Relaxed surfaces of Cu2GeSe2S (Imm2)

Miller indices refer to the conventional cell with roughly a = 3.9 Å, b = 11.6 Å, c = 5.5 Å. A slab's termination, or an adsorbate's site, needn't be the most stable one. Unless it was free, the lattice is the bulk crystal's, which may come from another functional.

A (010) slab (4 Cu, 2 Ge, 2 S and 4 Se atoms), relaxed in RPBE:
12
Lattice="4.0246 0 0 0 5.5388 0 0 0 24.0837" pbc="T T F"
Se 0 1.378 7.044
Cu 2.012 2.475 7.753
Ge 0 0.102 9.057
S 2.012 4.245 9.114
Cu 2.012 2.816 10.95
Se 0 1.441 11.104
Se 2.012 4.211 12.98
Cu 0 0.047 13.134
S 0 1.476 14.969
Ge 2.012 2.871 15.027
Cu 0 5.245 16.331
Se 2.012 4.148 17.04

A (010) slab with N added as an adsorbate (8 Cu, 4 Ge, 1 N, 4 S and 8 Se atoms), relaxed in RPBE with the first 16 atoms held:
25
Lattice="4.0246 5.5388 0 -4.0246 5.5388 0 0 0 24.0837" pbc="T T F"
Se 0 1.378 5.794
Se 0 6.917 5.794
Cu -2.012 8.014 6.503
Cu 2.012 8.014 6.503
Ge 0 0.102 7.807
Ge 0 5.641 7.807
S -2.012 4.245 7.864
S 2.012 4.245 7.864
Cu -2.012 2.816 9.7
Cu 2.012 2.816 9.7
Se 0 1.441 9.854
Se 0 6.98 9.854
Se -2.012 4.211 11.73
Se 2.012 4.211 11.73
Cu 0 0.047 11.884
Cu 0 5.585 11.884
S 0.011 7.355 13.173
S -0.244 1.534 13.792
Ge -2.109 2.968 13.8
Ge 1.601 3.07 14.005
N -1.082 7.34 14.429
Cu 3.515 5.28 15.183
Cu -0.736 5.638 15.331
Se -2.538 4.132 15.849
Se 1.333 4.535 15.892

A (010) slab (8 Cu, 4 Ge, 4 S and 8 Se atoms), relaxed in RPBE with the first 16 atoms held:
24
Lattice="4.0246 5.5388 0 -4.0246 5.5388 0 0 0 24.0837" pbc="T T F"
Se 0 1.378 5.794
Se 0 6.917 5.794
Cu -2.012 8.014 6.503
Cu 2.012 8.014 6.503
Ge 0 0.102 7.807
Ge 0 5.641 7.807
S -2.012 4.245 7.864
S 2.012 4.245 7.864
Cu -2.012 2.816 9.7
Cu 2.012 2.816 9.7
Se 0 1.441 9.854
Se 0 6.98 9.854
Se -2.012 4.211 11.73
Se 2.012 4.211 11.73
Cu 0 0.047 11.884
Cu 0 5.585 11.884
S 0 1.475 13.721
S 0 7.015 13.721
Ge -2.013 2.872 13.777
Ge 2.012 2.871 13.777
Cu 0.002 5.246 15.082
Cu 0 10.784 15.085
Se -2.011 4.145 15.792
Se 2.012 4.145 15.792

A (010) slab with H added as an adsorbate (8 Cu, 4 Ge, 1 H, 4 S and 8 Se atoms), relaxed in RPBE with the first 16 atoms held:
25
Lattice="4.0246 5.5388 0 -4.0246 5.5388 0 0 0 24.0837" pbc="T T F"
Se 0 1.378 5.794
Se 0 6.917 5.794
Cu -2.012 8.014 6.503
Cu 2.012 8.014 6.503
Ge 0 0.102 7.807
Ge 0 5.641 7.807
S -2.012 4.245 7.864
S 2.012 4.245 7.864
Cu -2.012 2.816 9.7
Cu 2.012 2.816 9.7
Se 0 1.441 9.854
Se 0 6.98 9.854
Se -2.012 4.211 11.73
Se 2.012 4.211 11.73
Cu 0 0.047 11.884
Cu 0 5.585 11.884
S -0.065 1.465 13.718
Ge -2.014 2.811 13.738
S 0.065 7.006 13.721
Ge 2.003 3.142 13.999
Cu 0.066 5.41 15.38
Cu -0.049 10.952 15.382
Se -2.006 4.189 15.703
Se 2.019 5.449 16.785
H 2.02 4.045 17.268

A (010) slab with H added as an adsorbate (8 Cu, 4 Ge, 1 H, 4 S and 8 Se atoms), relaxed in RPBE with the first 16 atoms held:
25
Lattice="4.0246 5.5388 0 -4.0246 5.5388 0 0 0 24.0837" pbc="T T F"
Se 0 1.378 5.794
Se 0 6.917 5.794
Cu -2.012 8.014 6.503
Cu 2.012 8.014 6.503
Ge 0 0.102 7.807
Ge 0 5.641 7.807
S -2.012 4.245 7.864
S 2.012 4.245 7.864
Cu -2.012 2.816 9.7
Cu 2.012 2.816 9.7
Se 0 1.441 9.854
Se 0 6.98 9.854
Se -2.012 4.211 11.73
Se 2.012 4.211 11.73
Cu 0 0.047 11.884
Cu 0 5.585 11.884
H 0 10.19 13.215
S 0 1.694 13.669
S 0 7.054 13.731
Ge -2.05 2.924 13.818
Ge 2.05 2.924 13.818
Cu 0 10.814 14.797
Cu 0 5.29 15.098
Se -2.045 4.252 15.792
Se 2.045 4.252 15.792

A (010) slab with C added as an adsorbate (1 C, 8 Cu, 4 Ge, 4 S and 8 Se atoms), relaxed in RPBE with the first 16 atoms held:
25
Lattice="4.0246 5.5388 0 -4.0246 5.5388 0 0 0 24.0837" pbc="T T F"
Se 0 1.378 5.794
Se 0 6.917 5.794
Cu -2.012 8.014 6.503
Cu 2.012 8.014 6.503
Ge 0 0.102 7.807
Ge 0 5.641 7.807
S -2.012 4.245 7.864
S 2.012 4.245 7.864
Cu -2.012 2.816 9.7
Cu 2.012 2.816 9.7
Se 0 1.441 9.854
Se 0 6.98 9.854
Se -2.012 4.211 11.73
Se 2.012 4.211 11.73
Cu 0 0.047 11.884
Cu 0 5.585 11.884
S -0.08 7.07 13.729
S 0.077 1.411 13.767
Ge 1.985 2.861 13.762
Ge -2.008 2.955 13.826
Cu -0.266 5.219 15.022
Cu 0.154 10.727 15.238
C -1.907 4.309 15.364
Se 1.877 4.277 15.695
Se -2.799 3.892 16.925

A (010) slab with O added as an adsorbate (8 Cu, 4 Ge, 1 O, 4 S and 8 Se atoms), relaxed in RPBE with the first 12 atoms held:
25
Lattice="4.0256 5.5372 0 -4.0256 5.5372 0 0 0 24.0835" pbc="T T F"
Se 0 1.378 5.794
Se 0 6.915 5.794
Cu -2.013 8.012 6.502
Cu 2.013 8.012 6.502
Ge 0 0.102 7.807
Ge 0 5.639 7.807
S -2.013 4.244 7.864
S 2.013 4.244 7.864
Cu -2.013 2.815 9.7
Cu 2.013 2.815 9.7
Se 0 1.441 9.853
Se 0 6.978 9.853
Se -2.017 4.189 11.739
Se 1.945 4.18 11.846
Cu -0.026 11.036 11.771
Cu -0.034 5.62 11.902
S -0.333 1.129 13.703
Ge 1.94 8.35 13.75
S -0.016 7.016 13.783
Ge 2.231 3.129 14.041
O 0.827 1.984 14.529
Cu 0.04 5.288 15.204
Cu 0.009 10.518 15.303
Se -1.919 4.013 15.804
Se 1.98 4.237 16.166

A (010) slab with O added as an adsorbate (8 Cu, 4 Ge, 1 O, 4 S and 8 Se atoms), relaxed in RPBE with the first 12 atoms held:
25
Lattice="4.0256 5.5372 0 -4.0256 5.5372 0 0 0 24.0835" pbc="T T F"
Se 0 1.378 5.794
Se 0 6.915 5.794
Cu -2.013 8.012 6.502
Cu 2.013 8.012 6.502
Ge 0 0.102 7.807
Ge 0 5.639 7.807
S -2.013 4.244 7.864
S 2.013 4.244 7.864
Cu -2.013 2.815 9.7
Cu 2.013 2.815 9.7
Se 0 1.441 9.853
Se 0 6.978 9.853
Se -2.013 4.293 11.72
Cu 0.127 5.504 11.804
Cu 3.898 5.504 11.804
Se 2.013 3.993 11.867
S -0.194 1.539 13.522
S 0.194 7.076 13.522
Ge -2.013 2.909 13.712
Ge -2.013 8.206 14.143
O -2.013 6.642 15.126
Cu -3.755 5.558 15.197
Cu -0.271 5.558 15.197
Se 2.013 4.529 15.731
Se -2.013 3.869 15.886

A (010) slab with O added as an adsorbate (8 Cu, 4 Ge, 1 O, 4 S and 8 Se atoms), relaxed in RPBE with the first 12 atoms held:
25
Lattice="4.0256 5.5372 0 -4.0256 5.5372 0 0 0 24.0835" pbc="T T F"
Se 0 1.378 5.794
Se 0 6.915 5.794
Cu -2.013 8.012 6.502
Cu 2.013 8.012 6.502
Ge 0 0.102 7.807
Ge 0 5.639 7.807
S -2.013 4.244 7.864
S 2.013 4.244 7.864
Cu -2.013 2.815 9.7
Cu 2.013 2.815 9.7
Se 0 1.441 9.853
Se 0 6.978 9.853
Se -2.013 4.206 11.718
Cu 0.001 0.019 11.841
Se 2.013 4.189 11.825
Cu -0.001 5.556 11.841
S -0.022 1.41 13.689
S 0.022 6.947 13.689
Ge -2.013 2.886 13.766
Ge -2.013 8.213 13.764
Cu -0.031 5.416 15.328
Cu 0.031 10.954 15.328
O 2.013 3.022 15.563
Se -2.013 4.136 15.805
Se 2.013 4.738 16.325

A (010) slab with OH added as an adsorbate (8 Cu, 4 Ge, 1 H, 1 O, 4 S and 8 Se atoms), relaxed in RPBE with the first 12 atoms held:
26
Lattice="4.0256 5.5372 0 -4.0256 5.5372 0 0 0 24.0835" pbc="T T F"
Se 0 1.378 5.794
Se 0 6.915 5.794
Cu -2.013 8.012 6.502
Cu 2.013 8.012 6.502
Ge 0 0.102 7.807
Ge 0 5.639 7.807
S -2.013 4.244 7.864
S 2.013 4.244 7.864
Cu -2.013 2.815 9.7
Cu 2.013 2.815 9.7
Se 0 1.441 9.853
Se 0 6.978 9.853
Se -2.015 4.239 11.712
Cu 3.921 5.464 11.763
Se 1.985 4.078 11.85
Cu 0.074 5.55 11.868
S -0.087 1.492 13.452
Ge -1.975 2.833 13.695
S 0.098 7.018 13.726
Ge 2.044 2.844 14.229
Cu 0.244 5.221 15.105
Cu -3.611 5.618 15.232
Se -1.767 4.029 15.738
O -2.465 7.229 15.729
Se 2.4 4.589 15.901
H -1.816 7.302 16.452

A (010) slab with OH added as an adsorbate (8 Cu, 4 Ge, 1 H, 1 O, 4 S and 8 Se atoms), relaxed in RPBE with the first 12 atoms held:
26
Lattice="4.0256 5.5372 0 -4.0256 5.5372 0 0 0 24.0835" pbc="T T F"
Se 0 1.378 5.794
Se 0 6.915 5.794
Cu -2.013 8.012 6.502
Cu 2.013 8.012 6.502
Ge 0 0.102 7.807
Ge 0 5.639 7.807
S -2.013 4.244 7.864
S 2.013 4.244 7.864
Cu -2.013 2.815 9.7
Cu 2.013 2.815 9.7
Se 0 1.441 9.853
Se 0 6.978 9.853
Se -2.013 4.221 11.713
Cu 0.089 5.488 11.8
Cu 3.937 5.488 11.8
Se 2.013 4.066 11.865
S -0.06 1.479 13.57
S 0.06 7.016 13.57
Ge -2.013 2.795 13.692
Ge 2.013 2.797 14.309
Cu -3.867 5.411 15.174
Cu -0.159 5.411 15.174
Se -2.013 3.96 15.752
O -2.013 7.095 15.785
Se 2.013 4.655 15.915
H -2.013 7.672 16.575
